Relaxed structures from a DFT study of Sn on N's site at the I1 stacking fault on (0001) in AlN (P63mc)

They can include metastable forms and reference structures, such as a clean host or a free molecule. Learned potentials proposed many of the starting structures, and made any amorphous part.

A guest at one site (Al132N131Sn, charge -1), relaxed in r2SCAN:
264
Lattice="9.3213 -5.3817 0 0 10.7633 0 -1.5536 0.8969 27.4203" pbc="T T T"
N 4.659 -2.69 1.856
N 7.768 -2.691 1.858
N 0.001 0 1.86
N 3.106 0 1.86
N 6.212 0.001 1.856
N 1.553 2.689 1.86
N 4.659 2.69 1.859
N 7.769 2.691 1.855
N -0.001 5.38 1.856
N 3.107 5.38 1.855
N 6.215 5.382 1.856
N 1.554 8.074 1.859
Al 7.768 -4.486 2.448
Al 3.107 -1.793 2.449
Al 6.213 -1.794 2.443
Al 4.66 0.896 2.449
Al 7.767 0.897 2.443
Al 0 3.587 2.448
Al 3.106 3.588 2.448
Al 6.215 3.588 2.442
Al 1.553 6.277 2.442
Al 4.66 6.278 2.443
Al -0.001 8.97 2.448
Al 1.553 0.897 2.452
N 3.108 -1.793 4.342
N 6.213 -1.794 4.331
N 1.553 0.897 4.347
N 4.66 0.895 4.342
N 7.767 0.897 4.333
N 0.001 3.588 4.341
N 3.105 3.588 4.342
N 6.215 3.588 4.331
N 1.553 6.277 4.331
N 4.66 6.278 4.333
N 7.768 6.277 4.341
N -0.002 8.97 4.342
Al 4.664 -2.693 4.93
Al 7.764 -2.689 4.925
Al 0 0 4.94
Al 3.107 0 4.94
Al 6.218 -0.003 4.93
Al 1.553 2.691 4.94
Al 4.664 2.693 4.926
Al 7.763 2.688 4.93
Al 0 5.386 4.93
Al 3.107 5.386 4.93
Al 6.21 5.379 4.93
Al 1.553 8.068 4.926
N 4.667 -2.695 6.817
N 7.76 -2.687 6.809
N -0.001 0 6.838
N 3.107 0 6.838
N 6.221 -0.004 6.817
N 1.553 2.691 6.838
N 4.668 2.695 6.809
N 7.761 2.686 6.817
N -0.001 5.389 6.817
N 3.107 5.389 6.817
N 6.207 5.378 6.817
N 1.553 8.063 6.809
Al 6.212 -1.793 7.43
Al 1.553 0.897 7.436
Al 4.677 0.906 7.405
Al 7.767 0.897 7.431
Al -0.016 3.598 7.405
Al 3.123 3.598 7.405
Al 6.216 3.589 7.43
Al 1.553 6.276 7.43
Al 4.66 6.278 7.431
Al 7.751 6.287 7.405
Al -0.001 8.95 7.405
Al 3.107 8.95 7.405
N 6.208 -1.791 9.322
N 4.69 0.913 9.281
N 7.767 0.897 9.322
N -0.029 3.605 9.281
N 3.136 3.605 9.281
N 6.22 3.591 9.322
N 1.553 6.271 9.321
N 4.66 6.278 9.322
N 7.738 6.295 9.281
N -0.001 8.935 9.281
N 3.107 8.935 9.281
N 1.553 0.897 9.357
Al 3.172 -0.038 9.832
Al 1.553 2.766 9.832
Al -0.066 10.725 9.832
Al 7.763 -2.688 9.926
Al 6.218 0.001 9.934
Al 4.665 2.693 9.926
Al 7.767 2.687 9.934
Al -0.004 5.384 9.934
Al 3.11 5.384 9.934
Al 6.21 5.383 9.934
Al 1.553 8.067 9.926
Al 4.661 8.068 9.934
N 3.195 -0.051 11.679
N 1.553 2.792 11.679
N -0.088 10.712 11.679
N 7.768 -2.691 11.826
N 6.219 -0.001 11.825
N 4.66 2.69 11.826
N 7.764 2.687 11.825
N -0.002 5.386 11.825
N 3.109 5.386 11.825
N 6.209 5.381 11.825
N 1.553 8.073 11.826
N 4.664 8.068 11.825
Al 1.553 0.897 11.901
Al 7.776 -4.485 12.44
Al 3.103 -1.787 12.44
Al 6.21 -1.792 12.437
Al 4.652 0.897 12.44
Al 7.767 0.897 12.427
Al 0.004 3.58 12.44
Al 3.103 3.58 12.44
Al 6.218 3.59 12.437
Al 1.553 6.274 12.437
Al 4.66 6.278 12.427
Al 0.004 8.976 12.44
Sn 1.553 0.897 14.254
N 7.767 0.897 14.331
N 4.66 6.278 14.331
N 6.186 -1.778 14.358
N 4.815 0.908 14.358
N 6.242 3.604 14.358
N -0.088 3.716 14.358
N 3.194 3.716 14.358
N 1.553 6.246 14.358
N 7.612 6.29 14.358
N -0.068 8.829 14.358
N 3.174 8.829 14.358
Al 4.626 -0.878 14.971
Al 7.699 -0.836 14.963
Al 6.301 1.822 14.963
Al 1.553 4.445 14.971
Al 4.729 4.546 14.963
Al 7.801 4.504 14.971
Al -0.019 7.086 14.963
Al 3.125 7.086 14.963
Al 6.127 7.204 14.963
Al -0.333 1.986 15.074
Al 3.439 1.986 15.074
Al 1.553 9.482 15.074
N 4.651 -0.892 16.883
N 7.744 -0.879 16.875
N 6.242 1.805 16.875
N 1.553 4.474 16.883
N 4.684 4.503 16.875
N 7.776 4.49 16.883
N -0.005 7.146 16.875
N 3.111 7.146 16.875
N 6.186 7.187 16.875
N -0.107 1.855 16.964
N 3.213 1.855 16.964
N 1.553 9.743 16.964
Al 1.553 0.897 17.236
Al 6.206 -1.79 17.463
Al 4.701 0.895 17.497
Al 7.767 0.897 17.477
Al -0.019 3.624 17.496
Al 3.125 3.624 17.496
Al 6.222 3.592 17.463
Al 1.553 6.269 17.463
Al 4.66 6.278 17.477
Al 7.727 6.276 17.496
Al -0.022 8.935 17.496
Al 3.129 8.935 17.496
N 1.553 0.897 19.274
N 6.218 -1.796 19.368
N 4.682 0.886 19.388
N 7.767 0.897 19.376
N -0.002 3.611 19.388
N 3.108 3.611 19.388
N 6.21 3.585 19.368
N 1.553 6.283 19.368
N 4.66 6.278 19.376
N 7.746 6.268 19.388
N -0.02 8.956 19.388
N 3.127 8.956 19.388
Al 1.553 -0.882 19.892
Al 0.012 1.786 19.892
Al 3.094 1.786 19.892
Al 6.21 -3.585 19.959
Al 4.669 -0.902 19.96
Al 7.763 -0.895 19.959
Al 6.218 1.796 19.959
Al 1.553 4.494 19.96
Al 4.665 4.487 19.959
Al 7.759 4.48 19.96
Al 0 7.17 19.959
Al 3.106 7.17 19.959
N 1.553 -0.894 21.817
N 0.003 1.792 21.817
N 3.104 1.792 21.817
N 6.211 -3.585 21.855
N 4.663 -0.899 21.855
N 7.763 -0.896 21.855
N 6.217 1.797 21.855
N 1.553 4.488 21.855
N 4.665 4.486 21.855
N 7.765 4.483 21.855
N 0.001 7.171 21.855
N 3.106 7.171 21.855
Al 7.774 -4.481 22.414
Al 3.101 -1.791 22.414
Al 6.213 -1.793 22.435
Al 1.553 0.897 22.402
Al 4.654 0.9 22.414
Al 7.767 0.897 22.433
Al 0 3.58 22.414
Al 3.107 3.581 22.414
Al 6.215 3.588 22.435
Al 1.553 6.277 22.435
Al 4.66 6.278 22.433
Al 0.006 8.973 22.414
N 7.77 -4.483 24.316
N 3.104 -1.793 24.317
N 6.214 -1.794 24.329
N 1.553 0.897 24.309
N 4.658 0.898 24.317
N 7.768 0.897 24.329
N -0.001 3.584 24.316
N 3.107 3.585 24.317
N 6.214 3.588 24.329
N 1.553 6.278 24.329
N 4.661 6.278 24.329
N 0.002 8.97 24.317
Al 6.217 -3.589 24.904
Al 1.553 -0.894 24.898
Al 4.658 -0.896 24.899
Al 7.77 -0.899 24.904
Al 0.002 1.792 24.899
Al 3.104 1.792 24.898
Al 6.211 1.793 24.903
Al 1.553 4.481 24.899
Al 4.658 4.483 24.904
Al 7.771 4.486 24.899
Al 0 7.178 24.904
Al 3.107 7.178 24.903
N 6.216 -3.589 26.8
N 1.553 -0.895 26.796
N 4.66 -0.897 26.798
N 7.769 -0.898 26.8
N 0.001 1.793 26.797
N 3.105 1.793 26.796
N 6.213 1.793 26.799
N 1.553 4.483 26.797
N 4.659 4.484 26.8
N 7.769 4.486 26.797
N -0.001 7.177 26.8
N 3.107 7.177 26.799
Al 3.106 -1.793 27.382
Al 6.214 -1.794 27.383
Al -1.552 0.897 27.385
Al 1.553 0.897 27.385
Al 4.659 0.897 27.382
Al 7.767 0.896 27.382
Al 0 3.586 27.385
Al 3.105 3.586 27.384
Al 6.215 3.588 27.381
Al 1.553 6.277 27.381
Al 4.661 6.279 27.382
Al 0 8.971 27.384

A guest at one site (Al132N131Sn, charge -1), relaxed in r2SCAN:
264
Lattice="9.3213 -5.3817 0 0 10.7633 0 -1.5536 0.8969 27.4203" pbc="T T T"
N 4.661 -2.692 1.841
N 7.768 -2.69 1.848
N 3.107 -0.002 1.849
N 6.216 -0.002 1.839
N 4.662 2.691 1.849
N 7.768 2.69 1.841
N -0.001 5.38 1.848
N 3.109 5.38 1.848
N 6.214 5.38 1.839
N 1.554 8.072 1.839
N 0.002 10.761 1.848
N 1.554 2.69 1.854
Al 6.211 -1.792 2.438
Al 1.554 0.895 2.445
Al 4.665 0.894 2.433
Al 7.764 0.898 2.438
Al 0 3.587 2.445
Al 3.109 3.587 2.445
Al 6.219 3.589 2.438
Al 1.554 6.281 2.433
Al 4.666 6.279 2.438
Al 7.765 6.275 2.433
Al 0.001 8.963 2.438
Al 3.107 8.963 2.438
N 6.207 -1.79 4.325
N 1.554 0.893 4.34
N 4.668 0.892 4.316
N 7.76 0.9 4.325
N -0.002 3.588 4.34
N 3.11 3.588 4.34
N 6.222 3.592 4.325
N 1.554 6.285 4.315
N 4.669 6.281 4.325
N 7.762 6.274 4.315
N 0.001 8.959 4.325
N 3.107 8.959 4.325
Al 4.661 -2.692 4.937
Al 7.752 -2.7 4.911
Al 3.123 -0.012 4.911
Al 6.214 -0.001 4.938
Al 1.554 2.69 4.931
Al 4.678 2.682 4.911
Al 7.768 2.69 4.937
Al -0.001 5.399 4.911
Al 3.109 5.399 4.911
Al 6.215 5.381 4.938
Al 1.554 8.071 4.938
Al -0.015 10.752 4.911
N 4.661 -2.692 6.827
N 7.738 -2.706 6.787
N 3.135 -0.02 6.787
N 6.214 -0.001 6.83
N 1.554 2.69 6.84
N 4.691 2.675 6.787
N 7.768 2.69 6.827
N -0.002 5.414 6.787
N 3.111 5.414 6.787
N 6.216 5.381 6.83
N 1.554 8.07 6.83
N -0.027 10.743 6.787
Al 1.554 0.83 7.332
Al -0.056 3.619 7.332
Al 3.164 3.619 7.332
Al 7.772 -4.484 7.437
Al 6.209 -1.794 7.437
Al 4.658 0.898 7.437
Al 7.765 0.9 7.437
Al 6.221 3.588 7.437
Al 1.554 6.273 7.437
Al 4.665 6.282 7.437
Al -0.001 8.963 7.437
Al 3.11 8.963 7.437
N 1.554 0.802 9.174
N -0.08 3.633 9.174
N 3.189 3.633 9.174
N 7.793 -4.472 9.343
N 6.202 -1.784 9.327
N 4.637 0.91 9.343
N 7.752 0.901 9.327
N 6.228 3.598 9.327
N 1.554 6.249 9.343
N 4.678 6.283 9.327
N 0.004 8.951 9.327
N 3.104 8.951 9.327
Al 1.554 2.69 9.451
Al 4.661 -2.692 9.934
Al 7.777 -2.664 9.942
Al 0.03 -0.008 9.942
Al 3.079 -0.008 9.942
Al 6.194 0.011 9.938
Al 4.652 2.718 9.942
Al 7.768 2.69 9.934
Al -0.019 5.359 9.942
Al 3.128 5.359 9.942
Al 6.235 5.392 9.938
Al 1.554 8.048 9.938
N 4.661 -2.692 11.832
N 7.62 -2.645 11.849
N 3.141 -0.153 11.849
N 6.159 0.031 11.842
Sn 1.554 2.689 11.817
N 4.809 2.737 11.849
N 7.768 2.689 11.832
N 6.271 5.413 11.842
N -0.114 5.485 11.849
N 3.223 5.485 11.849
N 1.554 8.007 11.842
N -0.033 10.61 11.849
Al 7.836 -4.447 12.426
Al 6.124 -1.745 12.443
Al 4.593 0.935 12.426
Al 7.68 0.949 12.443
Al 6.306 3.637 12.443
Al 1.554 6.199 12.426
Al 4.75 6.331 12.443
Al -0.001 8.865 12.443
Al 3.11 8.865 12.443
Al 1.554 0.516 12.624
Al -0.328 3.776 12.624
Al 3.437 3.776 12.624
N 7.788 -4.475 14.355
N 6.183 -1.767 14.373
N 4.642 0.907 14.355
N 7.728 0.909 14.373
N 6.247 3.615 14.373
N 1.554 6.255 14.355
N 4.702 6.291 14.373
N 0.009 8.927 14.373
N 3.099 8.927 14.373
N 1.554 0.782 14.526
N -0.097 3.643 14.526
N 3.206 3.643 14.526
Al 6.241 -3.563 14.962
Al 4.626 -0.889 14.962
Al 7.691 -0.853 15.05
Al 0.011 1.799 14.956
Al 3.097 1.799 14.956
Al 6.189 1.818 14.962
Al 1.554 4.472 14.955
Al 4.739 4.528 15.05
Al 7.804 4.493 14.962
Al -0.009 7.139 14.962
Al 3.117 7.139 14.962
Al 1.554 9.775 15.05
N 6.224 -3.577 16.871
N 4.646 -0.896 16.871
N 7.73 -0.876 16.928
N 0 1.792 16.876
N 3.109 1.792 16.876
N 6.205 1.805 16.871
N 1.554 4.485 16.876
N 4.7 4.506 16.929
N 7.784 4.485 16.871
N -0.005 7.16 16.871
N 3.114 7.16 16.871
N 1.554 9.82 16.929
Al 1.554 0.886 17.431
Al -0.008 3.591 17.431
Al 3.116 3.591 17.431
Al 7.776 -4.481 17.453
Al 6.195 -1.791 17.472
Al 4.653 0.9 17.453
Al 7.754 0.911 17.472
Al 6.235 3.591 17.472
Al 1.554 6.268 17.453
Al 4.675 6.292 17.472
Al -0.006 8.948 17.472
Al 3.114 8.948 17.472
N 1.554 0.892 19.345
N -0.002 3.588 19.345
N 3.111 3.588 19.345
N 6.207 -1.797 19.367
N 4.664 0.894 19.355
N 7.766 0.904 19.367
N 6.223 3.585 19.367
N 1.554 6.28 19.355
N 4.664 6.285 19.367
N 7.766 6.276 19.355
N -0.005 8.962 19.367
N 3.113 8.962 19.367
Al 6.218 -3.588 19.944
Al 4.659 -0.896 19.944
Al 7.768 -0.898 19.927
Al 0.003 1.794 19.922
Al 3.105 1.794 19.922
Al 6.212 1.793 19.944
Al 1.554 4.48 19.922
Al 4.661 4.484 19.927
Al 7.771 4.485 19.944
Al 0.001 7.171 19.944
Al 3.107 7.171 19.944
Al 1.554 9.865 19.927
N 6.217 -3.589 21.838
N 4.661 -0.897 21.839
N 7.768 -0.898 21.828
N 0.001 1.793 21.825
N 3.107 1.793 21.825
N 6.213 1.792 21.839
N 1.554 4.483 21.825
N 4.661 4.484 21.829
N 7.769 4.485 21.839
N 0.001 7.173 21.838
N 3.107 7.172 21.839
N 1.554 9.865 21.829
Al 7.772 -4.484 22.415
Al 6.216 -1.794 22.414
Al 1.554 0.897 22.407
Al 4.658 0.898 22.415
Al 7.768 0.894 22.414
Al 0.001 3.586 22.408
Al 3.107 3.586 22.407
Al 6.214 3.588 22.414
Al 1.554 6.273 22.415
Al 4.662 6.276 22.414
Al 0.002 8.968 22.414
Al 3.106 8.968 22.414
N 7.77 -4.485 24.31
N 6.216 -1.795 24.31
N 1.554 0.896 24.305
N 4.659 0.897 24.31
N 7.768 0.894 24.31
N 0.001 3.586 24.306
N 3.107 3.586 24.305
N 6.215 3.587 24.309
N 1.554 6.275 24.31
N 4.662 6.277 24.31
N 0.001 8.968 24.31
N 3.107 8.968 24.309
Al 6.216 -3.589 24.894
Al 1.554 -0.897 24.892
Al 4.661 -0.898 24.892
Al 7.77 -0.899 24.895
Al 0.002 1.794 24.894
Al 3.106 1.794 24.893
Al 6.215 1.793 24.892
Al 1.554 4.482 24.894
Al 4.66 4.483 24.892
Al 7.769 4.484 24.892
Al 0.001 7.173 24.894
Al 3.107 7.174 24.892
N 6.216 -3.589 26.787
N 1.555 -0.897 26.785
N 4.662 -0.899 26.785
N 7.77 -0.899 26.789
N 0.001 1.794 26.788
N 3.106 1.793 26.787
N 6.216 1.792 26.785
N 1.554 4.482 26.788
N 4.66 4.482 26.785
N 7.768 4.484 26.785
N 0.001 7.173 26.787
N 3.107 7.174 26.785
Al 3.108 -1.795 27.373
Al 6.215 -1.794 27.377
Al -1.552 0.895 27.377
Al 1.554 0.896 27.377
Al 4.662 0.895 27.371
Al 7.768 0.895 27.377
Al 0.001 3.586 27.38
Al 3.108 3.587 27.377
Al 6.215 3.587 27.373
Al 1.555 6.277 27.377
Al 4.661 6.277 27.371
Al 0.001 8.969 27.371

A guest at one site (Al132N131Sn, charge -1), relaxed in r2SCAN:
264
Lattice="9.3213 -5.3817 0 0 10.7633 0 -1.5536 0.8969 27.4203" pbc="T T T"
N 4.66 -2.691 1.875
N 7.77 -2.692 1.873
N 0.001 0.001 1.872
N 3.106 0 1.871
N 6.213 0 1.875
N 1.553 2.689 1.872
N 4.66 2.69 1.871
N 7.769 2.691 1.875
N 0 5.379 1.875
N 3.108 5.38 1.875
N 6.216 5.382 1.875
N 1.554 8.073 1.871
Al 7.769 -4.485 2.46
Al 3.107 -1.793 2.458
Al 6.215 -1.795 2.457
Al 1.554 0.896 2.46
Al 4.659 0.896 2.458
Al 7.768 0.896 2.458
Al 0.001 3.586 2.46
Al 3.107 3.586 2.458
Al 6.214 3.587 2.456
Al 1.554 6.278 2.456
Al 4.661 6.278 2.458
Al 0.001 8.97 2.458
N 6.215 -1.795 4.35
N 6.214 3.587 4.349
N 1.553 6.279 4.349
N 7.768 -4.486 4.354
N 3.107 -1.794 4.35
N 1.554 0.896 4.354
N 4.66 0.896 4.35
N 7.768 0.897 4.35
N 0.001 3.587 4.354
N 3.107 3.586 4.35
N 4.661 6.278 4.35
N 0.001 8.97 4.35
Al 4.661 -2.692 4.938
Al 7.767 -2.691 4.942
Al 3.109 -0.001 4.943
Al 6.215 -0.001 4.938
Al 1.555 2.69 4.943
Al 4.661 2.69 4.939
Al 7.768 2.691 4.938
Al 0 5.383 4.941
Al 3.107 5.381 4.938
Al 6.213 5.38 4.941
Al 1.554 8.072 4.939
Al 0 10.762 4.943
N 4.661 -2.692 6.827
N 7.767 -2.691 6.834
N 3.111 -0.003 6.834
N 6.215 -0.001 6.827
N 1.555 2.691 6.834
N 4.661 2.689 6.827
N 7.768 2.691 6.827
N 0 5.385 6.833
N 3.106 5.381 6.827
N 6.211 5.379 6.833
N 1.554 8.073 6.827
N 0 10.761 6.834
Al 6.21 -1.792 7.425
Al 1.557 0.895 7.422
Al 4.666 0.898 7.425
Al 7.764 0.9 7.425
Al 0 3.591 7.422
Al 3.112 3.59 7.425
Al 6.214 3.582 7.425
Al 1.558 6.281 7.425
Al 4.656 6.28 7.425
Al 7.765 6.276 7.422
Al 0 8.964 7.425
Al 3.108 8.964 7.425
N 6.207 -1.79 9.312
N 1.561 0.892 9.311
N 4.671 0.899 9.312
N 7.761 0.904 9.312
N 0 3.595 9.31
N 3.114 3.591 9.312
N 6.212 3.577 9.312
N 1.561 6.286 9.312
N 4.651 6.28 9.312
N 7.761 6.274 9.31
N 0 8.961 9.313
N 3.11 8.959 9.312
Al 7.762 -2.688 9.892
Al 3.126 -0.012 9.892
Al 6.218 -0.001 9.927
Al 1.56 2.694 9.892
Al 4.659 2.687 9.927
Al 7.766 2.693 9.927
Al 0 5.403 9.892
Al 3.104 5.381 9.927
Al 6.195 5.37 9.892
Al 1.556 8.075 9.927
Al 4.663 8.069 9.927
Al 0 10.755 9.892
N 7.766 -2.69 11.771
N 3.149 -0.025 11.765
N 6.228 -0.005 11.822
N 1.556 2.691 11.771
N 4.65 2.681 11.822
N 7.765 2.704 11.822
N 0 5.429 11.765
N 3.094 5.376 11.822
N 6.173 5.357 11.765
N 1.557 8.086 11.822
N 4.672 8.062 11.822
N 0 10.76 11.771
Al 1.596 0.872 12.309
Al 0 3.636 12.309
Al 7.725 6.253 12.309
Al 3.122 -1.795 12.424
Al 6.229 -1.803 12.432
Al 4.668 0.884 12.424
Al 7.775 0.909 12.424
Al 3.092 3.579 12.432
Al 6.2 3.587 12.424
Al 1.547 6.291 12.424
Al 4.654 6.266 12.424
Al 0 8.986 12.432
N 1.623 0.856 14.166
N 0 3.667 14.166
N 7.698 6.238 14.166
N 3.128 -1.796 14.327
N 6.239 -1.809 14.348
N 4.672 0.879 14.327
N 7.778 0.915 14.327
N 3.083 3.573 14.348
N 6.194 3.586 14.327
N 1.544 6.296 14.327
N 4.65 6.26 14.327
N 0 8.997 14.348
Al 0 1.793 14.515
Al 1.572 -0.875 14.946
Al 7.797 -0.893 14.946
Al 3.097 1.766 14.946
Al 6.214 1.793 14.937
Al 1.525 4.488 14.946
Al 7.75 4.507 14.946
Al 6.225 7.148 14.946
Al 3.107 7.175 14.937
Al 4.684 -0.911 14.957
Al 4.638 4.471 14.957
Al 0 7.201 14.957
Sn 0 1.793 16.848
N 6.214 1.793 16.832
N 3.107 7.175 16.832
N 4.711 -0.926 16.865
N 7.727 -0.747 16.855
N 3.258 1.754 16.856
N 7.658 4.373 16.855
N 4.611 4.455 16.865
N 1.595 4.634 16.856
N 6.064 7.135 16.856
N 0 7.232 16.865
N 1.663 9.755 16.855
Al 6.278 -1.831 17.449
Al 3.044 3.551 17.449
Al 0 9.042 17.449
Al 4.754 0.856 17.454
Al 7.756 0.997 17.454
Al 6.133 3.526 17.454
Al 4.568 6.238 17.454
Al 1.566 6.379 17.454
Al 3.189 8.908 17.454
Al 1.898 0.698 17.61
Al 0 3.984 17.61
Al 7.424 6.079 17.61
N 6.23 -1.803 19.371
N 4.69 0.884 19.369
N 7.764 0.928 19.369
N 3.092 3.578 19.371
N 6.189 3.568 19.369
N 1.558 6.31 19.369
N 4.632 6.265 19.369
N 3.133 8.95 19.369
N 0 8.986 19.371
N 1.666 0.831 19.49
N 0 3.717 19.49
N 7.656 6.213 19.49
Al 0 1.793 19.76
Al 4.673 -0.905 19.954
Al 7.741 -0.859 20.002
Al 3.154 1.797 20.002
Al 6.214 1.793 19.971
Al 7.748 4.442 20.002
Al 1.581 4.523 20.002
Al 4.649 4.477 19.954
Al 0 7.189 19.954
Al 3.107 7.175 19.971
Al 6.168 7.179 20.002
Al 1.574 9.823 20.002
N 0 1.793 21.781
N 4.658 -0.896 21.861
N 7.745 -0.883 21.891
N 3.132 1.806 21.891
N 6.214 1.793 21.871
N 1.577 4.499 21.891
N 4.664 4.486 21.861
N 7.767 4.456 21.891
N 0 7.171 21.861
N 3.107 7.175 21.871
N 6.19 7.188 21.891
N 1.555 9.838 21.891
Al 7.778 -4.479 22.391
Al 1.544 0.902 22.391
Al 0 3.576 22.391
Al 3.114 -1.798 22.457
Al 6.204 -1.789 22.462
Al 4.667 0.892 22.457
Al 7.768 0.904 22.457
Al 3.118 3.593 22.462
Al 6.208 3.584 22.457
Al 1.553 6.285 22.457
Al 4.655 6.274 22.457
Al 0 8.957 22.462
N 7.77 -4.484 24.314
N 1.552 0.898 24.314
N 0 3.585 24.314
N 3.113 -1.796 24.352
N 6.211 -1.793 24.354
N 4.665 0.892 24.352
N 7.77 0.902 24.352
N 3.111 3.589 24.354
N 6.209 3.586 24.352
N 1.552 6.284 24.352
N 4.657 6.274 24.352
N 0 8.965 24.354
Al 1.554 -0.891 24.911
Al 4.662 -0.898 24.934
Al 7.774 -0.9 24.911
Al 0 1.793 24.898
Al 3.102 1.789 24.911
Al 6.215 1.793 24.931
Al 1.548 4.481 24.911
Al 4.66 4.483 24.934
Al 7.767 4.491 24.911
Al 0 7.176 24.934
Al 3.107 7.175 24.931
Al 6.22 7.171 24.911
N 6.217 -3.59 26.813
N 1.554 -0.895 26.813
N 4.661 -0.898 26.827
N 7.771 -0.898 26.813
N 0 1.793 26.804
N 3.105 1.791 26.813
N 6.215 1.793 26.825
N 1.551 4.483 26.813
N 4.661 4.484 26.826
N 7.767 4.487 26.813
N 0 7.175 26.826
N 3.107 7.175 26.825
Al 3.105 -1.793 27.4
Al 6.218 -1.796 27.396
Al -1.551 0.898 27.395
Al 1.551 0.898 27.394
Al 4.659 0.898 27.4
Al 0 3.585 27.395
Al 3.104 3.585 27.395
Al 6.217 3.589 27.4
Al -1.553 6.275 27.401
Al 1.554 6.275 27.4
Al 4.664 6.279 27.401
Al 0 8.972 27.395
